Relaxed structures from a DFT study of these cases:
- an In vacancy with added H near the interface of amorphous Al2O3 on amorphous In3GaZn2O8
- an In vacancy near the interface of amorphous Al2O3 on amorphous In3GaZn2O8

They can include metastable forms and reference structures, such as a clean host or a free molecule. Learned potentials proposed many of the starting structures, and made any amorphous part.

A periodic cell (Al52Ga10In29O158Zn20, charge -2, net moment 1 μB), relaxed in r2SCAN:
269
Lattice="11 0 0 0 11 0 0 0 26.1985" pbc="T T T"
O 7.538 9.441 0.237
O 0.376 10.119 0.181
In 8.309 3.491 0.308
In 2.553 3.783 0.602
O 5.587 7.109 0.597
Zn 6.906 0.193 0.85
Zn 3.553 0.403 0.767
O 9.255 5.188 0.977
O 5.952 3.16 1.141
Ga 5.75 5.221 1.059
In 3.512 7.471 1.093
In 9.398 9.144 1.128
O 1.357 7.765 1.155
O 3.866 5.232 1.404
In 0.117 6.058 1.427
Zn 0.047 2.503 1.567
O 9.18 2.283 1.725
O 3.281 9.725 1.718
O 3.279 2.096 1.881
Zn 1.344 9.754 1.95
O 1.034 4.049 2.254
O 9.444 7.503 2.424
O 5.846 0.134 2.457
O 0.855 0.875 2.549
O 8.84 10.57 2.579
Zn 8.472 5.724 2.688
In 5.319 2.144 2.829
O 6.544 5.644 2.756
O 3.973 7.317 3.145
Zn 4.155 5.243 3.416
Ga 10.331 0.173 3.494
Ga 2.334 1.631 3.457
Zn 8.874 2.771 3.558
O 0.594 6.577 3.61
O 0.231 9.507 3.6
In 4.316 9.549 3.552
O 7.156 2.028 3.951
O 9.456 4.553 4.024
Ga 10.184 7.766 4.143
O 3.612 0.509 4.236
O 4.746 3.595 4.187
O 6.176 8.99 4.212
In 7.28 10.777 4.22
In 0.672 4.507 4.324
Zn 2.345 7.205 4.287
O 9.985 1.514 4.648
In 6.444 6.947 4.595
O 2.684 5.372 4.806
O 1.773 2.669 4.86
O 8.543 7.195 5.036
O 2.98 8.825 5.17
Zn 1.185 9.542 5.356
In 6.329 2.961 5.666
O 6.853 5.072 5.738
O 8.804 10.216 5.667
O 10.856 8.172 5.876
O 6.35 0.626 6.013
Zn 4.281 0.663 6.062
In 8.976 5.06 6.078
In 3.167 4.087 6.279
O 0.142 4.95 6.308
O 5.178 7.039 6.28
Zn 1.245 1.668 6.491
In 9.143 1.07 6.594
O 4.504 2.527 6.631
O 8.164 3.032 6.796
O 1.246 10.74 6.811
In 8.883 8.497 6.954
Zn 0.408 6.684 7.089
In 3.954 8.43 7.121
Zn 5.87 5.604 7.392
O 10.673 2.004 7.484
O 9.371 6.497 7.629
O 4.284 10.475 7.597
O 2.116 2.971 7.713
O 1.851 7.887 7.818
In 6.406 10.952 8.049
O 4.184 4.881 8.126
O 7.155 8.918 8.09
Ga 0.967 9.576 8.193
O 8.361 0.669 8.568
O 10.236 9.143 8.681
In 3.979 2.766 8.769
O 5.942 1.945 8.901
In 7.812 2.914 8.926
O 6.858 4.994 9.005
In 0.358 3.067 9.05
O 4.366 8.237 9.219
Zn 8.679 5.768 9.28
O 9.528 4.021 9.697
Zn 2.452 7.525 9.73
O 1.737 9.85 9.847
O 3.192 1.267 10.024
In 3.829 10.244 9.967
In 6.584 8.428 10.058
O 5.9 10.544 10.152
In 4.969 5.474 10.251
Ga 10.289 8.196 10.318
O 1.782 3.695 10.38
O 8.646 7.35 10.398
O 10.646 1.501 10.481
O 0.629 6.988 10.49
In 8.973 0.182 10.592
Zn 1.348 0.615 10.659
O 4.625 3.457 10.771
Zn 5.927 1.893 10.944
O 7.898 2.011 10.971
O 3.226 6.321 10.955
O 6.144 6.847 11.309
Ga 3.008 2.825 11.618
In 1.516 5.372 11.625
O 10.202 9.594 11.599
O 7.421 9.931 11.578
In 9.464 3.131 11.808
Zn 7.923 6.421 12.017
O 3.929 9.759 12.063
O 2.014 1.409 12.306
O 10.94 4.378 12.595
O 8.076 4.608 12.556
Zn 5.614 10.524 12.65
O 5.267 1.448 12.701
O 2.849 4.195 12.877
O 9.969 1.43 13.264
Ga 10.059 8.931 13.328
O 8.595 7.718 13.369
In 2.654 9.098 13.502
Ga 0.807 1.271 13.623
Zn 3.983 5.376 13.827
O 0.665 8.06 13.782
O 3.47 7.266 14.08
Ga 5.754 2.39 14.157
O 5.697 4.247 14.178
Al 7.625 4.315 14.223
Al 0.138 4.176 14.316
O 1.302 10.67 14.368
O 7.599 2.532 14.503
O 6.249 10.233 14.511
In 7.217 8.427 14.672
O 0.848 2.661 14.815
O 9.44 9.877 14.837
O 1.249 5.365 14.927
O 9.515 4.465 15.008
In 9.053 1.126 15.155
Al 0.838 7.034 15.222
O 7.397 5.728 15.391
O 3.14 9.331 15.639
O 5.152 1.569 15.776
O 10.188 7.196 15.947
Al 3.697 7.587 15.89
O 5.663 7.595 15.891
O 4.029 5.711 15.968
Al 6.019 0.015 16.087
Al 9.059 5.826 16.053
Al 1.793 10.392 16.072
Al 5.773 5.716 16.299
Al 9.749 8.926 16.344
O 2.863 3.396 16.416
Al 2.344 5.128 16.492
O 1.994 7.054 16.537
Al 1.188 2.516 16.592
O 7.678 0.385 16.651
O 8.056 8.497 16.686
O 1.988 0.954 16.824
O 10.274 1.887 16.756
Al 4.44 2.805 16.904
O 0.321 9.615 16.893
O 0.444 4.126 17.172
O 5.718 4.064 17.166
O 5.482 9.833 17.307
Al 9.726 3.417 17.498
Al 6.47 8.202 17.475
O 8.859 5.021 17.604
O 7.968 2.772 17.892
O 6.598 6.313 17.939
O 4.02 7.727 17.885
Al 7.204 4.356 18.119
Al 7.851 1.086 18.276
O 2.474 5.22 18.325
Al 4.13 9.387 18.345
O 2.604 10.156 18.276
O 4.193 1.877 18.384
Al 0.85 9.529 18.632
Al 2.518 1.001 18.659
Al 2.679 6.903 18.731
O 1.374 2.427 18.754
Al 1.08 4.288 18.991
O 6.447 0.491 19.193
O 1.306 7.915 19.159
O 6.769 8.486 19.23
O 10.129 9 19.22
O 9.273 0.743 19.311
O 10.104 3.357 19.302
Al 10.836 1.733 19.526
O 0.002 5.644 19.497
O 0.739 0.095 19.56
Al 7.175 6.749 19.648
Al 5.036 1.465 19.918
O 7.436 4.676 19.88
Al 10.648 7.355 19.885
Al 9.384 4.96 19.978
O 8.884 6.743 20.007
O 4.526 9.346 20.149
Al 9.462 10.243 20.242
Al 6.365 9.929 20.309
O 3.325 0.831 20.392
O 3.411 6.733 20.403
O 1.854 4.199 20.799
O 5.901 6.361 20.848
O 5.843 2.795 20.905
O 7.962 10.113 21.087
Al 4.77 7.721 21.217
O 0.417 1.825 21.264
Al 6.07 4.612 21.274
Al 0.925 0.117 21.438
O 5.538 0.325 21.417
Al 2.915 5.447 21.486
Al 3.766 10.441 21.486
O 0.091 7.398 21.615
O 2.061 9.772 21.557
O 9.71 4.652 21.718
O 10.389 10.329 21.731
Al 1.372 3.039 22.031
O 6.13 8.72 21.96
O 4.323 4.544 22.144
Al 6.393 1.686 22.237
Al 1.673 8.091 22.357
Al 0.106 5.722 22.512
O 3.604 8.188 22.546
O 8.09 2.11 22.68
O 1.893 6.247 22.679
Al 7.539 9.443 22.659
O 7.113 4.74 22.799
Al 8.675 3.842 22.892
O 2.759 2.357 22.956
O 0.661 4.016 23.258
O 3.93 10.844 23.319
O 0.975 0.362 23.443
Al 10.456 9.944 23.436
Al 4.101 3.391 23.483
O 8.982 8.824 23.48
O 7.013 10.929 23.637
O 5.545 2.351 23.66
Al 2.61 0.836 23.87
O 0.738 8.741 23.856
O 10.15 5.939 23.982
O 4.994 6.349 24.081
Al 8.315 1.167 24.221
Al 6.545 5.682 24.22
Al 4.121 7.814 24.177
Al 5.356 10.708 24.373
O 9.259 3.506 24.537
Al 9.302 7.346 24.48
O 9.776 0.252 24.552
O 7.575 7.033 24.811
O 5.366 9.001 24.797
Al 10.967 4.074 24.869
Al 0.462 0.689 25.342
O 3.989 3.39 25.263
O 2.812 8.018 25.329
O 2.292 0.756 25.556
O 7.427 1.727 25.645
Al 5.654 2.568 25.59
O 6.579 4.535 25.562
Al 1.014 8.425 25.635
O 5.146 0.723 25.815
O 0.313 2.431 25.786
Al 6.559 8.143 25.803
O 1.04 5.013 25.945
O 10.237 7.84 25.877

A periodic cell (Al52Ga10In29O158Zn20, charge -2, net moment 1 μB), relaxed in r2SCAN:
269
Lattice="11 0 0 0 11 0 0 0 26.1985" pbc="T T T"
O 7.513 9.433 0.244
O 0.363 10.118 0.181
In 8.302 3.492 0.293
In 2.534 3.769 0.604
O 5.571 7.101 0.609
Zn 6.878 0.189 0.839
Zn 3.536 0.393 0.767
O 9.24 5.186 0.985
O 5.93 3.157 1.145
Ga 5.732 5.212 1.061
In 3.491 7.46 1.094
In 9.376 9.135 1.127
O 1.334 7.761 1.163
O 3.847 5.219 1.413
In 0.103 6.049 1.438
Zn 0.034 2.487 1.567
O 9.163 2.279 1.711
O 3.269 9.716 1.724
O 3.271 2.082 1.897
Zn 1.328 9.748 1.949
O 1.016 4.035 2.264
O 9.424 7.502 2.442
O 5.839 0.127 2.464
O 0.85 0.855 2.55
O 8.834 10.563 2.575
Zn 8.455 5.721 2.691
In 5.308 2.139 2.833
O 6.526 5.629 2.765
O 3.947 7.304 3.149
Zn 4.131 5.229 3.418
Ga 10.321 0.153 3.498
Ga 2.325 1.604 3.467
Zn 8.854 2.783 3.532
O 0.575 6.565 3.627
O 0.227 9.492 3.616
In 4.294 9.523 3.562
O 7.149 2.019 3.954
O 9.44 4.553 4.032
O 4.729 3.583 4.21
Ga 10.173 7.763 4.155
O 6.159 8.965 4.213
In 7.268 10.752 4.206
O 3.598 0.479 4.255
In 0.657 4.486 4.335
Zn 2.327 7.183 4.297
O 10.002 1.541 4.606
In 6.428 6.925 4.599
O 2.669 5.349 4.822
O 1.776 2.648 4.872
O 8.531 7.189 5.061
O 2.962 8.795 5.192
Zn 1.176 9.526 5.373
O 8.835 10.211 5.618
In 6.338 2.948 5.666
O 6.852 5.063 5.737
O 10.838 8.164 5.905
O 6.371 0.579 6.02
Zn 4.319 0.613 6.067
In 8.971 5.066 6.094
In 3.19 4.022 6.25
O 0.125 4.938 6.317
O 5.155 6.997 6.282
In 9.158 1.101 6.513
Zn 1.244 1.649 6.51
O 4.536 2.479 6.642
O 8.162 3.035 6.791
O 1.212 10.726 6.83
In 8.865 8.491 6.938
Zn 0.408 6.662 7.103
In 3.927 8.369 7.14
Zn 5.875 5.583 7.4
O 10.661 2.034 7.476
O 4.311 10.406 7.592
O 2.149 2.931 7.714
O 9.388 6.504 7.674
O 1.818 7.875 7.847
O 4.197 4.826 8.13
O 7.178 8.839 8.127
In 6.435 10.857 8.06
Ga 0.958 9.572 8.219
O 8.387 0.639 8.436
In 4.021 2.701 8.77
O 10.194 9.263 8.779
O 5.979 1.855 8.923
In 7.807 2.887 8.92
In 0.406 3.071 9.05
O 6.859 4.942 8.99
O 4.407 8.176 9.236
Zn 8.658 5.725 9.296
O 9.524 3.969 9.719
Zn 2.384 7.629 9.82
O 1.794 9.766 9.846
In 3.94 10.199 9.932
O 3.267 1.174 9.963
In 6.52 8.337 10.139
In 4.842 5.39 10.222
O 6.057 10.434 10.214
In 9.284 0.168 10.256
Ga 10.198 8.163 10.334
O 10.868 1.457 10.414
O 1.834 3.728 10.369
O 8.564 7.318 10.425
O 0.557 7.005 10.536
Zn 1.546 0.556 10.71
O 4.653 3.372 10.776
Zn 6.006 1.625 10.931
O 8.023 1.805 10.903
O 3.169 6.349 10.948
O 6.155 6.613 11.282
Ga 3.04 2.889 11.65
In 1.477 5.38 11.645
O 9.949 9.575 11.584
In 9.424 3.075 11.84
O 3.638 9.846 12.021
Zn 7.959 6.386 12.101
O 2.086 1.469 12.332
O 6.408 8.714 12.402
O 10.91 4.358 12.583
O 8.037 4.534 12.55
O 5.307 1.324 12.686
Zn 5.303 10.369 12.837
O 2.847 4.256 12.875
O 9.998 1.468 13.252
Ga 9.983 8.902 13.343
O 8.704 7.546 13.518
In 2.534 9.052 13.508
Ga 0.831 1.316 13.612
O 0.61 8.057 13.784
Zn 4.005 5.374 13.858
Ga 5.748 2.3 14.139
O 5.658 4.152 14.126
O 3.467 7.274 14.068
Al 7.559 4.27 14.225
Al 0.083 4.19 14.316
O 1.26 10.699 14.353
O 7.591 2.485 14.493
In 7.032 8.375 14.474
O 6.218 10.292 14.581
O 0.834 2.693 14.816
O 9.432 9.925 14.803
O 1.203 5.379 14.907
O 9.462 4.484 15.005
In 9.059 1.11 15.149
Al 0.775 7.033 15.241
O 7.303 5.691 15.376
O 3.07 9.325 15.629
O 5.147 1.581 15.802
Al 3.655 7.592 15.885
O 5.602 7.606 15.89
O 3.993 5.705 15.96
Al 8.974 5.877 16.012
O 10.158 7.209 15.982
Al 6.03 0.04 16.145
Al 1.738 10.407 16.057
Al 5.724 5.75 16.348
Al 9.679 8.942 16.298
O 2.837 3.401 16.416
Al 2.295 5.128 16.49
O 1.958 7.047 16.53
Al 1.164 2.529 16.591
O 7.995 8.49 16.578
O 7.696 0.387 16.689
O 10.259 1.918 16.749
O 1.955 0.961 16.819
Al 4.419 2.824 16.904
O 0.263 9.634 16.88
O 5.681 4.089 17.194
O 0.434 4.153 17.163
O 5.447 9.85 17.329
Al 6.461 8.242 17.432
Al 9.705 3.459 17.472
O 8.825 5.055 17.574
O 7.953 2.798 17.883
O 6.574 6.342 17.936
O 3.972 7.732 17.882
Al 7.188 4.376 18.113
Al 7.845 1.119 18.291
O 2.449 5.228 18.327
Al 4.092 9.388 18.346
O 2.57 10.165 18.279
O 4.164 1.889 18.381
Al 2.493 1.01 18.649
Al 0.806 9.543 18.615
O 1.352 2.44 18.749
Al 2.639 6.911 18.729
Al 1.051 4.302 18.99
O 6.43 0.521 19.195
O 1.269 7.931 19.15
O 6.764 8.517 19.204
O 10.095 9.019 19.228
O 9.252 0.777 19.335
O 10.089 3.385 19.285
Al 10.815 1.756 19.521
O 10.979 5.661 19.506
O 0.707 0.107 19.557
Al 7.153 6.783 19.634
Al 5.01 1.482 19.911
O 7.419 4.688 19.876
Al 10.62 7.374 19.884
Al 9.361 4.977 19.98
O 8.859 6.759 20.012
O 4.507 9.356 20.149
Al 9.442 10.266 20.247
Al 6.348 9.947 20.293
O 3.3 0.844 20.391
O 3.378 6.751 20.403
O 1.832 4.209 20.8
O 5.877 6.377 20.832
O 5.818 2.812 20.902
O 7.939 10.128 21.087
Al 4.743 7.734 21.21
O 0.398 1.837 21.263
Al 6.053 4.63 21.262
Al 0.905 0.127 21.427
O 5.515 0.338 21.416
Al 2.893 5.457 21.483
Al 3.747 10.456 21.482
O 0.071 7.41 21.616
O 2.043 9.784 21.562
O 9.688 4.659 21.72
O 10.37 10.343 21.736
Al 1.356 3.047 22.03
O 6.11 8.723 21.956
O 4.304 4.559 22.144
Al 6.366 1.704 22.229
Al 1.653 8.098 22.354
Al 0.089 5.731 22.507
O 3.584 8.189 22.55
O 8.065 2.11 22.686
O 1.873 6.255 22.68
Al 7.52 9.442 22.651
O 7.092 4.746 22.794
Al 8.653 3.842 22.889
O 2.743 2.365 22.958
O 0.647 4.024 23.258
O 3.911 10.849 23.32
Al 10.439 9.948 23.436
O 0.955 0.371 23.453
Al 4.082 3.404 23.482
O 8.963 8.825 23.477
O 6.992 10.915 23.645
O 5.525 2.359 23.66
Al 2.592 0.844 23.872
O 0.721 8.746 23.86
O 10.146 5.948 23.988
O 4.973 6.344 24.099
Al 8.285 1.15 24.217
Al 6.527 5.679 24.22
Al 4.096 7.808 24.179
Al 5.334 10.7 24.372
O 9.244 3.526 24.534
Al 9.284 7.349 24.477
O 9.753 0.25 24.557
O 7.557 7.03 24.813
O 5.338 8.995 24.805
Al 10.952 4.09 24.865
Al 0.445 0.692 25.338
O 3.972 3.392 25.265
O 2.789 8.01 25.335
O 2.279 0.767 25.561
O 7.408 1.728 25.641
Al 5.637 2.568 25.588
O 6.563 4.531 25.565
Al 0.993 8.424 25.636
O 5.13 0.719 25.816
O 0.295 2.436 25.787
Al 6.534 8.135 25.804
O 10.215 7.841 25.88
O 1.027 5.013 25.955

A periodic cell (Al52Ga10In29O158Zn20, charge -3), relaxed in r2SCAN:
269
Lattice="11 0 0 0 11 0 0 0 26.1985" pbc="T T T"
O 7.512 9.428 0.247
O 0.372 10.113 0.181
In 8.308 3.49 0.291
In 2.526 3.754 0.603
O 5.572 7.098 0.618
Zn 6.88 0.186 0.843
Zn 3.542 0.382 0.775
O 9.242 5.183 0.987
O 5.913 3.148 1.142
Ga 5.726 5.202 1.058
In 3.49 7.453 1.098
In 9.373 9.122 1.132
O 1.332 7.752 1.166
O 3.84 5.211 1.408
In 0.104 6.04 1.451
Zn 0.026 2.491 1.578
O 9.156 2.278 1.717
O 3.262 9.703 1.728
O 3.257 2.075 1.903
Zn 1.321 9.732 1.958
O 1.015 4.035 2.277
O 9.416 7.493 2.446
O 5.821 0.124 2.453
O 0.837 0.85 2.548
O 8.825 10.558 2.57
Zn 8.453 5.709 2.697
In 5.294 2.134 2.834
O 6.522 5.608 2.753
O 3.932 7.286 3.156
Zn 4.103 5.21 3.411
Ga 10.316 0.136 3.495
Ga 2.305 1.599 3.474
Zn 8.843 2.762 3.547
O 0.558 6.558 3.633
O 0.215 9.477 3.619
In 4.265 9.506 3.58
O 7.133 1.998 3.946
O 9.434 4.534 4.028
O 3.569 0.462 4.25
O 4.701 3.57 4.217
Ga 10.144 7.745 4.176
O 6.142 8.947 4.187
In 7.248 10.737 4.203
Zn 2.304 7.176 4.309
In 0.639 4.491 4.362
O 9.999 1.517 4.61
In 6.396 6.902 4.572
O 2.657 5.345 4.827
O 1.76 2.648 4.879
O 8.485 7.168 5.039
O 2.936 8.779 5.205
Zn 1.142 9.479 5.403
O 8.794 10.189 5.62
In 6.333 2.882 5.685
O 6.834 5.011 5.691
O 10.78 8.142 5.924
O 6.322 0.54 6.004
Zn 4.282 0.547 6.067
In 8.944 5.035 6.093
In 3.212 4.001 6.219
O 0.089 4.964 6.332
O 5.133 6.966 6.269
In 9.221 1.05 6.532
Zn 1.228 1.69 6.551
O 4.506 2.429 6.62
O 8.174 2.978 6.75
O 1.064 10.76 6.794
In 8.773 8.469 6.95
Zn 0.314 6.663 7.241
In 3.891 8.298 7.187
Zn 5.922 5.565 7.35
O 10.644 2.094 7.521
O 4.281 10.332 7.567
O 2.143 2.998 7.713
O 9.284 6.487 7.654
O 1.764 7.929 7.836
In 6.417 10.806 8.047
O 4.281 4.793 8.158
O 7.102 8.787 8.18
Ga 0.878 9.62 8.21
O 8.394 0.593 8.427
In 4.024 2.635 8.736
O 10.105 9.284 8.756
O 6.005 1.854 8.892
In 7.884 2.797 8.893
O 6.974 4.85 8.897
In 0.429 3.127 9.094
Zn 8.746 5.703 9.348
O 4.237 8.083 9.308
O 3.159 1.11 9.769
O 9.522 3.932 9.758
Zn 2.218 7.715 9.838
O 1.669 9.809 9.847
In 3.855 10.161 9.928
O 0.254 6.72 10.013
In 5.2 5.17 10.115
O 5.949 10.458 10.135
In 9.344 0.128 10.256
O 1.81 3.992 10.346
Ga 10.105 8.101 10.261
O 10.884 1.48 10.427
In 6.44 8.364 10.351
O 8.453 7.29 10.457
O 4.593 3.309 10.737
Zn 1.576 0.594 10.764
Zn 6.038 1.471 10.894
O 8.05 1.74 10.889
O 5.986 6.533 11.318
Ga 2.957 3.139 11.64
O 9.997 9.479 11.56
In 1.285 5.592 11.674
O 2.318 7.341 11.663
In 9.4 3.066 11.863
O 3.608 10.021 12.026
Zn 7.835 6.4 12.15
O 2.079 1.683 12.29
O 6.604 8.982 12.388
O 10.895 4.368 12.616
O 8.02 4.533 12.569
O 5.364 1.348 12.665
O 2.913 4.598 12.71
Zn 5.322 10.395 12.849
O 9.999 1.497 13.248
In 2.558 8.766 13.246
Ga 9.965 8.856 13.345
Ga 0.844 1.359 13.578
O 8.688 7.489 13.576
Zn 4.173 5.461 13.812
O 0.575 8.047 13.886
Ga 5.775 2.281 14.135
O 5.67 4.136 14.11
O 3.77 7.324 14.09
O 1.221 10.719 14.226
Al 7.559 4.266 14.254
Al 0.084 4.223 14.352
In 6.993 8.475 14.401
O 7.613 2.487 14.517
O 6.16 10.35 14.655
O 0.859 2.724 14.805
O 9.406 9.918 14.783
O 1.218 5.411 14.93
In 9.065 1.09 15.142
O 9.469 4.497 15.055
Al 0.764 7.051 15.336
O 7.293 5.647 15.434
O 3.018 9.292 15.563
O 5.169 1.63 15.824
Al 3.715 7.639 15.881
O 5.658 7.639 15.938
Al 1.718 10.408 15.89
O 4.028 5.72 15.988
Al 8.957 5.898 16.047
O 10.155 7.208 16.069
Al 6.023 0.083 16.198
Al 9.679 8.957 16.293
O 2.852 3.4 16.413
Al 5.74 5.794 16.405
Al 2.348 5.134 16.478
Al 1.179 2.515 16.578
O 2.002 7.042 16.57
O 8.016 8.533 16.609
O 7.705 0.408 16.714
O 10.27 1.916 16.737
O 1.962 0.924 16.769
O 0.278 9.646 16.834
Al 4.44 2.86 16.912
O 0.444 4.143 17.159
O 5.683 4.118 17.251
Al 6.495 8.292 17.444
O 5.451 9.887 17.381
Al 9.72 3.467 17.453
O 8.852 5.071 17.621
O 7.971 2.82 17.887
O 3.998 7.749 17.894
O 6.607 6.359 17.974
Al 7.206 4.397 18.134
Al 7.859 1.144 18.302
O 2.465 5.216 18.328
O 2.59 10.18 18.336
O 4.175 1.896 18.375
Al 4.099 9.396 18.373
Al 2.521 1.006 18.605
Al 0.824 9.557 18.568
O 1.369 2.419 18.721
Al 2.634 6.918 18.679
Al 1.056 4.297 18.971
O 1.273 7.944 19.126
O 6.445 0.554 19.218
O 6.782 8.543 19.226
O 10.101 9.027 19.205
O 9.257 0.795 19.349
O 10.123 3.389 19.279
Al 10.832 1.754 19.507
O 0 5.67 19.506
O 0.686 0.095 19.552
Al 7.172 6.813 19.651
Al 5.012 1.502 19.911
O 7.437 4.687 19.901
Al 10.636 7.388 19.867
Al 9.376 4.986 19.96
O 8.876 6.77 20.024
O 4.525 9.369 20.173
Al 9.462 10.272 20.237
Al 6.362 9.972 20.302
O 3.309 0.865 20.395
O 3.379 6.765 20.385
O 1.844 4.199 20.789
O 5.889 6.392 20.841
O 5.817 2.829 20.907
O 7.958 10.139 21.093
Al 4.746 7.745 21.207
O 0.418 1.831 21.255
Al 6.066 4.645 21.261
Al 0.917 0.12 21.398
O 5.525 0.353 21.43
Al 2.898 5.463 21.455
Al 3.758 10.481 21.479
O 0.084 7.422 21.605
O 2.062 9.792 21.572
O 9.698 4.661 21.71
O 10.385 10.34 21.736
Al 1.368 3.046 22.023
O 6.119 8.728 21.977
O 4.307 4.573 22.142
Al 6.369 1.726 22.228
Al 1.665 8.096 22.348
Al 0.093 5.734 22.488
O 3.588 8.17 22.558
O 8.068 2.114 22.692
O 1.876 6.247 22.664
Al 7.536 9.446 22.652
O 7.102 4.75 22.8
Al 8.665 3.848 22.882
O 2.749 2.366 22.963
O 0.65 4.018 23.253
O 3.915 10.85 23.324
Al 10.46 9.957 23.436
O 0.956 0.368 23.472
Al 4.084 3.417 23.48
O 8.979 8.831 23.48
O 5.529 2.373 23.663
O 7.001 10.907 23.659
Al 2.595 0.845 23.876
O 0.731 8.741 23.86
O 10.156 5.956 23.975
O 4.979 6.333 24.124
Al 8.285 1.143 24.219
Al 6.537 5.676 24.227
Al 4.098 7.796 24.184
Al 5.339 10.69 24.37
O 9.25 3.538 24.533
Al 9.292 7.353 24.472
O 9.756 0.253 24.564
O 7.564 7.031 24.815
O 5.332 8.989 24.816
Al 10.959 4.093 24.859
Al 0.452 0.691 25.344
O 3.971 3.395 25.265
O 2.79 7.997 25.34
O 2.288 0.775 25.569
O 7.41 1.729 25.642
Al 5.633 2.562 25.587
O 6.572 4.53 25.573
Al 0.995 8.418 25.637
O 5.132 0.714 25.812
O 0.297 2.438 25.795
Al 6.534 8.13 25.808
O 10.217 7.838 25.881
O 1.027 5.011 25.958
